Relaxed structures: amorphous Zr75Ba25 oxide

A learned potential made each cell by melting and quenching, and DFT then relaxed it at 0 K.

A cell of the glass, with its volume free (Ba9O63Zr27), relaxed in r2SCAN+rVV10:
99
Lattice="11.2536 0 0 0 11.2536 0 0 0 11.2536" pbc="T T T"
O 8.095 8.541 0.012
Zr 3.795 8.121 0.252
O 1.191 4.133 0.389
O 1.146 8.785 0.352
O 3.299 2.359 0.529
O 3.901 10.152 0.873
O 10.309 10.575 0.896
O 4.752 4.852 1.11
O 9.259 2.845 1.185
O 7.887 5.731 1.173
O 10.195 7.406 1.443
Zr 0.748 5.977 1.549
Ba 0.424 2.435 2.236
Zr 11.215 9.144 2.155
O 3.863 7.945 2.277
Ba 8.301 0.712 2.413
O 10.745 4.835 2.524
O 1.511 10.412 2.52
O 2.39 5.297 2.645
Ba 7.624 8.111 2.676
Zr 8.674 4.549 2.757
O 1.077 7.555 2.905
Zr 3.465 10.036 2.872
O 6.071 1.548 3.437
O 9.633 9.691 3.351
Ba 4.444 3.637 3.504
O 3.461 0.625 3.804
O 9.213 2.85 3.793
Zr 2.875 6.869 3.804
O 6.959 4.506 4.034
O 8.931 6.13 4
O 5.349 9.953 4.014
O 11.198 0.771 4.214
O 1.78 2.942 4.372
O 2.911 8.923 4.543
O 8.224 0.363 5.008
Zr 5.261 0.599 4.969
O 4.501 6.635 5.033
Zr 1.821 1.162 5.117
Zr 10.059 10.658 5.111
O 6.915 7.86 5.161
Ba 0.057 4.733 5.404
Zr 7.482 5.933 5.446
Zr 8.299 2.436 5.501
O 1.756 6.687 5.551
Zr 5.104 8.573 5.651
O 10.655 8.642 5.664
Zr 1.43 8.651 6.046
O 3.626 1.171 6.224
O 6.367 2.172 6.227
O 8.813 4.326 6.199
O 0.88 10.771 6.3
O 5.363 10.442 6.653
O 9.664 1.747 6.825
O 1.223 2.038 7.038
O 4.046 3.729 7.019
O 3.261 8.766 6.986
O 8.841 6.838 7.106
O 9.672 10.481 7.142
O 6.629 5.219 7.227
Zr 9.881 8.461 7.623
Ba 3.577 6.135 7.686
O 5.546 7.959 7.744
Zr 11.065 0.738 7.838
Ba 7.354 0.256 7.903
Zr 3.085 2.175 7.948
Zr 5.836 3.465 7.901
O 0.724 8.036 7.907
O 10.83 4.957 8.047
Zr 8.728 5.013 8.169
Zr 4.014 10.045 8.336
O 7.814 3.144 8.628
O 8.199 9.233 8.71
O 2.731 0.276 8.832
O 4.996 1.798 8.784
O 2.243 3.734 9.226
Zr 6.626 8.181 9.386
O 10.965 10.664 9.394
O 10.733 2.216 9.616
O 2.983 8.722 9.645
O 5.567 9.982 9.643
Zr 0.247 4.105 9.73
O 4.923 4.572 9.65
O 7.623 6.283 9.654
O 10.211 8.12 9.758
Zr 1.072 7.772 9.946
O 9.407 4.583 10.212
O 8.209 0.55 10.527
Zr 9.336 10.053 10.505
Zr 8.7 2.603 10.57
O 0.046 6.116 10.719
O 2.562 6.482 11.025
O 5.51 7.295 10.966
Ba 1.594 0.101 11.129
Zr 3.212 4.184 11.134
Zr 6.249 5.132 11.133
Zr 9.257 6.691 11.051
Ba 5.369 0.972 11.231
O 6.867 3.211 11.237

A cell of the glass, with its volume free (Ba9O63Zr27), relaxed in r2SCAN+rVV10:
99
Lattice="11.2647 0 0 0 11.2647 0 0 0 11.2647" pbc="T T T"
Zr 0.551 2.064 0.115
O 3.919 2.447 0.083
Zr 5.756 7.65 0.236
O 11.132 6.631 0.27
Zr 8.617 3.422 0.359
O 6.415 3.669 0.424
O 4.029 8.769 0.461
O 11.19 0.283 0.874
O 7.269 6.523 1.125
O 10.477 3.297 1.234
O 4.592 5.997 1.245
Ba 8.65 10.402 1.197
O 2.817 11.181 1.171
Zr 4.667 10.474 1.487
O 9.377 7.832 1.744
O 5.622 1.06 1.842
O 8.262 1.786 1.801
O 6.288 9.112 1.89
Ba 2.958 3.922 1.988
Zr 6.16 4.93 1.972
O 8.273 4.552 2.192
Zr 0.109 7.23 2.167
O 1.198 2.114 2.336
O 1.037 9.02 2.338
Zr 1.235 11.019 2.357
O 1.469 5.866 2.794
Zr 9.966 2.216 2.866
Zr 8.331 6.53 3.16
Zr 6.673 1.64 3.5
O 5.757 3.589 3.535
Ba 3.456 7.464 3.456
O 4.452 10.056 3.483
O 10.87 0.547 3.584
O 6.163 6.304 3.63
O 10.267 6.304 3.688
O 7.553 10.992 3.685
Zr 6.522 9.357 3.937
O 2.377 0.449 4.228
O 10.782 3.483 4.258
O 8.135 8.232 4.302
O 8.507 2.139 4.41
Zr 1.242 2.172 4.478
O 2.064 3.983 4.947
O 8.047 5.233 4.932
Zr 0.541 5.558 4.911
O 1.097 7.485 4.921
O 5.543 0.979 5.097
Zr 5.983 4.964 5.374
Zr 3.763 10.739 5.468
Ba 9.51 10.891 5.627
O 4.135 6.03 5.684
O 3.34 8.737 5.71
Zr 9.061 3.625 5.765
O 5.697 9.35 5.755
O 0.283 1.516 6.029
O 10.345 5.113 6.312
O 4.672 3.548 6.394
O 7.079 3.412 6.486
Ba 8.798 7.204 6.623
Zr 3.006 4.66 6.815
Zr 1.578 8.263 6.784
O 10.854 8.873 6.847
O 1.941 10.445 6.812
O 1.431 5.969 6.937
O 6.334 6.37 6.927
Zr 5.666 1.806 7.017
Zr 4.885 7.867 7.027
O 3.886 0.732 7.129
Zr 1.309 0.915 7.613
O 9.449 2.814 7.581
O 2.013 2.928 7.664
O 8.407 9.439 7.734
O 7.244 0.698 7.96
O 3.17 7.745 8.05
O 10.728 0.219 8.167
O 5.432 9.294 8.383
Ba 10.99 4.712 8.811
O 3.543 4.759 8.802
Zr 10.424 9.403 8.755
Zr 9.059 1.345 8.907
Ba 6.34 4.774 9.028
O 5.098 2.311 9.054
O 1.027 8.896 9.118
Zr 7.132 10.001 9.098
O 9.76 7.497 9.267
Zr 3.076 2.923 9.548
Ba 3.278 10.173 9.555
O 1.741 1.243 9.692
O 5.26 6.852 9.833
O 9.012 10.739 9.936
O 10.245 2.467 10.193
O 7.698 2.118 10.259
Ba 2.578 6.7 10.321
O 8.741 5.074 10.415
O 7.526 8.491 10.593
O 1.655 3.772 10.797
O 5.763 10.986 10.796
Zr 5.771 1.768 11.025
Zr 9.088 6.972 11.064

A cell of the glass, with its volume free (Ba9O63Zr27), relaxed in r2SCAN+rVV10:
99
Lattice="11.3736 0 0 0 11.3736 0 0 0 11.3736" pbc="T T T"
O 5.849 10.889 0.031
O 4.957 2.389 0.148
Zr 7.146 9.146 0.053
O 2.272 4.358 0.224
Zr 0.429 5.199 0.406
O 0.866 7.179 0.602
O 5.092 5.491 0.785
O 0.52 0.61 0.957
Zr 4.464 0.543 1.275
Zr 3.855 3.971 1.354
O 5.818 8.368 1.511
Ba 3.005 8.283 1.602
Ba 9.444 0.571 1.823
O 8.228 9.485 1.793
O 3.272 2.027 2.163
O 11.045 5.04 2.172
O 7.821 5.708 2.187
Zr 5.983 6.432 2.302
O 3.076 10.706 2.442
Ba 9.906 7.402 2.53
Zr 1.468 0.732 2.794
O 3.115 4.953 2.873
O 5.52 11.199 2.892
O 0.06 2.07 3.211
O 5.856 4.333 3.203
O 0.217 10.487 3.323
O 8.944 2.976 3.431
Zr 6.886 9.644 3.376
O 4.487 7.14 3.672
Zr 10.831 3.854 3.799
O 1.524 7.722 3.801
O 7.193 7.59 3.977
Zr 7.673 4.356 4.094
Zr 2.69 6.244 4.423
Zr 3.893 10.712 4.447
O 7.987 10.79 4.427
O 9.45 5.464 4.522
O 2.337 0.781 4.59
O 1.188 4.857 4.609
Ba 4.298 2.932 4.799
O 5.347 9.295 4.928
Zr 0.442 9.393 4.941
O 10.105 8.275 5.082
Zr 5.74 7.253 5.428
O 4.704 0.598 5.634
O 4.506 5.475 5.6
O 2.516 9.497 5.612
Ba 9.406 1.216 5.66
O 7.332 3.021 5.717
O 10.987 3.237 5.79
O 7.2 5.623 5.881
Zr 8.968 6.889 5.996
O 11.254 10.755 6.253
Zr 0.706 4.733 6.57
O 2.352 6.461 6.597
O 7.239 8.2 6.674
Ba 6.447 10.785 6.838
O 10.711 6.164 6.938
Ba 1.838 0.872 7.016
O 5.022 3.367 7.403
O 2.405 3.914 7.376
O 4.735 7.452 7.399
Zr 2.832 8.516 7.417
Zr 7.076 3.944 7.483
Zr 4.052 5.31 7.578
O 3.562 10.375 7.942
O 0.991 8.482 7.984
O 8.588 6.763 8.094
O 8.342 0.79 8.256
O 0.014 3.902 8.405
O 8.862 4.044 8.488
O 6.054 5.512 8.455
Ba 10.065 9.979 8.521
Zr 6.72 7.414 8.593
Zr 10.21 5.854 8.949
O 5.383 0.607 9.073
O 11.178 1.01 9.063
O 6.703 2.843 9.319
O 6.108 9.251 9.34
O 2.642 1.892 9.444
Zr 4.718 2.539 9.364
Zr 1.826 3.825 9.497
O 3.804 4.427 9.496
Zr 10.113 2.68 9.594
O 1.029 5.858 9.625
O 3.148 8.433 9.72
O 10.432 7.667 9.809
Zr 4.338 10.208 9.751
Zr 7.375 0.804 9.949
Zr 1.019 8.039 10.046
O 0.746 10.041 10.29
Zr 1.222 0.603 10.553
O 7.403 7.339 10.553
O 8.41 10.546 10.602
O 10.041 4.836 10.746
O 0.418 2.898 10.771
O 8.716 2.022 10.962
Ba 7.437 4.566 11.179
O 3.19 11.191 11.158

A cell of the glass, with its volume free (Ba9O63Zr27), relaxed in r2SCAN+rVV10:
99
Lattice="11.3794 0 0 0 11.3794 0 0 0 11.3794" pbc="T T T"
O 10.288 10.589 0.005
Zr 3.321 4.339 0.449
O 3.249 6.576 0.519
Ba 8.474 5.365 0.604
O 11.076 4.074 0.714
O 5.358 8.77 0.712
O 3.639 10.971 0.653
Zr 9.092 9.426 1.025
O 2.447 2.717 1.082
Zr 5.158 6.835 1.442
O 4.872 4.747 1.619
O 0.34 1.262 1.935
O 9.635 7.774 2.074
O 5.83 11.077 2.086
Zr 0.748 3.2 2.329
O 7.006 6.606 2.282
O 1.777 9.539 2.332
Zr 3.781 9.944 2.329
Ba 5.451 2.342 2.432
O 2.059 4.93 2.39
Ba 9.169 1.229 2.537
O 7.881 3.55 2.648
Ba 0.699 7.26 2.616
O 4.028 7.783 2.961
O 8.225 9.759 3.045
O 3.05 0.363 3.067
Zr 1.101 11.205 3.179
O 10.541 10.627 3.417
O 10.454 3.187 3.555
Zr 8.214 7.487 3.567
Zr 6.486 10.479 3.92
O 9.777 6.047 3.992
Zr 2.82 4.655 4.215
O 1.765 2.983 4.256
Zr 8.811 4.25 4.251
O 6.482 8.406 4.275
O 4.533 10.037 4.334
O 6.366 1.038 4.595
O 4.553 3.568 4.63
O 11.289 8.456 4.877
Zr 4.59 8.03 4.957
O 7.308 5.871 5.08
Zr 9.589 10.089 5.137
O 9.199 0.836 5.181
O 1.362 5.848 5.161
O 1.286 11.205 5.208
O 4.084 6.05 5.325
Ba 3.707 1.014 5.514
O 8.904 8.051 5.567
O 7.621 3.397 5.74
Zr 10.749 6.557 5.897
O 7.485 10.431 5.933
O 2.819 8.36 6.002
O 10.126 4.408 6.091
Zr 5.583 4.372 6.194
Zr 7.534 1.348 6.328
Ba 11.339 2.021 6.262
Zr 1.075 9.465 6.289
Zr 7.536 7.055 6.791
O 5.724 7.998 6.751
Zr 2.503 6.404 6.934
O 10.525 10.214 6.862
O 5.722 2.558 7.173
O 0.611 7.558 7.235
O 4.475 10.408 7.175
O 3.848 4.744 7.392
O 9.413 6.374 7.51
Zr 8.791 4.262 7.622
O 6.961 5.243 7.646
Zr 6.321 9.887 7.601
O 8.95 2.197 7.686
O 1.235 5.033 7.831
O 3.17 1.942 7.914
O 1.648 10.337 8.038
O 6.823 0.436 8.168
O 7.658 8.463 8.473
O 3.148 7.481 8.629
Zr 2.561 3.663 8.652
Zr 3.338 9.669 8.767
Zr 4.996 1.737 8.985
Ba 10.361 8.58 9.081
O 0.749 2.812 9.399
O 5.444 9.483 9.525
O 9.444 4.287 9.562
O 4.024 0.123 9.662
Ba 8.683 0.993 9.953
O 4.123 3.283 10.082
Zr 11.373 4.54 10.172
O 2.113 4.957 10.287
Zr 2.126 7.167 10.372
Zr 6.825 8.222 10.448
O 2.163 9.138 10.441
O 0.171 6.649 10.468
O 6.188 1.369 10.749
Ba 1.54 0.529 10.927
O 6.2 6.457 11.001
O 8.724 7.924 11.043
O 7.488 10.187 11.297
Zr 5.446 10.892 11.26

A cell of the glass, with its volume free (Ba9O63Zr27), relaxed in r2SCAN+rVV10:
99
Lattice="11.4302 0 0 0 11.4302 0 0 0 11.4302" pbc="T T T"
Zr 2.827 7.612 0.12
O 4.361 1.482 0.271
Zr 8.196 3.587 0.282
O 0.9 10.085 0.411
O 4.876 7.41 0.655
O 9.581 8.388 0.705
Zr 8.14 9.828 0.723
O 6.112 10.44 0.654
O 9.98 3.217 0.932
O 3.583 9.655 0.929
O 2.665 5.687 1.037
Ba 10.836 0.835 1.527
Zr 11.408 8.376 1.454
Zr 2.748 2.52 1.579
O 11.342 6.304 2.009
Zr 5.298 8.882 1.959
O 2.032 0.768 2.072
O 7.47 3.932 2.08
O 2 8.012 2.051
Ba 6.289 1.299 2.192
O 7.263 8.459 2.344
Ba 5.366 5.388 2.383
Zr 2.345 10.274 2.433
O 8.491 10.798 2.516
Zr 1.731 5.849 2.776
O 4.294 2.822 2.899
O 1.666 3.695 2.881
O 0.385 9.938 2.898
Ba 9.042 5.882 2.954
O 4.573 10.673 3.058
O 4.497 8.022 3.565
O 10.14 8.356 3.658
O 3.402 5.227 3.936
Zr 8.341 9.332 4.003
O 2.367 9.899 4.544
O 1.629 7.105 4.587
Zr 3.288 3.206 4.683
Zr 0.437 8.843 4.751
Zr 4.447 9.761 4.859
O 8.051 7.391 5.034
O 2.061 1.705 5.054
O 10.215 5.37 5.12
O 6.455 9.461 5.218
O 5.645 5.997 5.315
O 8.773 10.741 5.368
Zr 3.355 6.402 5.572
O 5.081 2.998 5.68
O 0.238 10.601 5.821
O 4.226 8.175 6.229
O 4.153 11.275 6.155
Zr 2.092 0.047 6.303
O 2.582 4.468 6.262
Zr 9.496 6.629 6.346
Ba 11.378 3.201 6.427
Zr 6.449 7.658 6.365
O 10.669 8.301 6.404
Ba 6.738 0.933 6.466
O 7.908 3.446 6.683
Zr 6.075 4.457 6.652
Zr 9.916 10.369 6.979
O 2.214 6.853 7.327
O 10.276 0.912 7.437
O 7.483 6.054 7.357
O 8.16 8.696 7.506
O 4.629 5.61 7.591
O 1.597 1.362 7.669
O 2.097 9.847 7.823
O 10.039 5.485 7.991
Zr 3.345 8.304 8.207
Zr 2.788 5.044 8.337
O 5.532 8.402 8.273
O 8.211 11.227 8.297
Zr 8.502 4.277 8.501
O 6.399 3.796 8.748
O 1.098 3.991 8.787
Zr 6.978 9.723 8.891
O 10.765 10.061 8.952
O 3.632 3.244 9.181
O 5.538 11.155 9.303
Zr 9.722 0.803 9.401
Zr 1.856 2.167 9.489
O 9.335 2.783 9.509
Ba 9.896 7.67 9.633
O 3.208 6.601 9.695
Zr 1.172 10.409 9.85
O 2.717 0.343 9.991
Ba 6.009 6.369 9.979
O 0.211 0.884 10.116
O 3.132 9.204 10.062
Zr 5.389 2.79 10.294
O 8.42 5.216 10.438
O 7.542 8.688 10.425
Zr 4.357 10.97 10.876
O 0.754 7.589 11.047
O 7.096 2.008 11.14
Ba 0.099 4.844 11.129
O 9.117 11.234 11.135
O 1.67 2.913 11.402
O 5.509 4.279 11.429

A cell of the glass, with its volume free (Ba9O63Zr27), relaxed in r2SCAN+rVV10:
99
Lattice="11.1784 0 0 0 11.1784 0 0 0 11.1784" pbc="T T T"
O 10.823 0.829 0
Ba 6.309 2.822 0.018
Zr 8.844 8.221 0.101
Zr 10.646 3.062 0.254
Zr 2.808 4.3 0.309
O 5.297 0.371 0.457
O 2.792 6.328 0.796
O 7.664 6.732 0.943
Zr 6.992 10.725 1.021
Ba 2.999 0.609 1.132
O 9.103 4.086 1.104
O 0.71 4.692 1.051
O 10.196 6.99 1.183
O 4.552 4.368 1.463
Zr 1.02 6.926 1.536
O 8.393 0.991 1.559
O 0.798 10.027 1.567
O 9.001 9.654 1.652
Zr 10.27 0.114 1.897
O 10.898 2.182 2.128
O 2.482 3.033 2.115
Ba 5.283 7.226 2.087
Zr 8.877 5.73 2.264
O 5.977 9.989 2.697
O 2.363 7.953 2.832
O 5.367 1.981 2.854
Zr 0.638 3.699 3.167
Zr 4.115 3.54 3.287
O 7.155 5.288 3.308
O 0.88 5.852 3.335
Ba 8.096 2.629 3.592
Zr 1.461 9.678 3.675
O 3.178 10.72 3.744
O 9.468 6.997 3.849
O 10.847 10.942 3.821
Zr 5.246 0.252 3.942
O 10.016 4.453 3.87
O 4.401 5.529 4.047
Ba 8.186 9.051 4.1
O 2.331 4.117 4.428
Zr 2.499 6.388 4.443
O 7.175 0.32 4.568
O 0.517 2.31 4.767
O 1.016 8.063 4.93
O 3.994 1.858 5.175
Zr 6.412 5.567 5.182
O 6.138 7.647 5.213
Zr 10.142 6.05 5.434
O 6.322 3.527 5.482
O 9.137 1.615 5.74
O 1.392 10.491 5.705
Zr 10.836 0.591 5.841
O 3.41 7.577 5.908
O 5.082 10.569 5.86
O 9.613 10.031 6.034
O 8.292 5.698 6.107
Zr 1.381 3.529 6.194
Zr 3.138 0.354 6.298
O 1.773 5.7 6.276
Zr 7.721 0.152 6.504
Zr 5.016 8.613 6.559
O 10.831 4.391 6.728
O 5.156 5.322 6.868
Zr 1.51 8.597 6.863
O 10.533 7.508 6.979
O 1.309 1.601 7.126
Zr 5.196 3.015 7.165
O 3.231 9.744 7.341
O 6.629 1.482 7.37
Ba 8.551 3.41 7.49
O 3.036 3.719 7.503
O 7.388 9.475 7.468
Zr 3.383 5.865 7.62
O 9.471 0.359 7.911
O 3.966 1.314 7.915
Zr 9.508 9.058 7.978
O 4.683 7.618 8.286
O 0.407 9.58 8.316
O 2.057 7.34 8.365
O 6.136 3.714 8.747
Zr 2.373 2.16 9.047
Ba 11.16 5.931 9.11
O 8.999 7.457 9.322
Ba 5.208 10.476 9.323
Ba 6.564 6.313 9.413
O 3.236 5.394 9.622
O 1.82 0.488 9.836
Zr 9.241 0.696 9.828
O 9.387 2.753 9.871
O 1.062 3.42 10.053
O 9.809 9.804 10.083
O 7.393 0.534 10.226
Zr 3.18 7.532 10.243
Zr 0.898 9.917 10.337
O 3.63 2.663 10.548
O 2.907 9.517 10.552
O 0.961 7.84 10.793
O 4.975 7.488 10.89
O 7.087 9.149 10.993
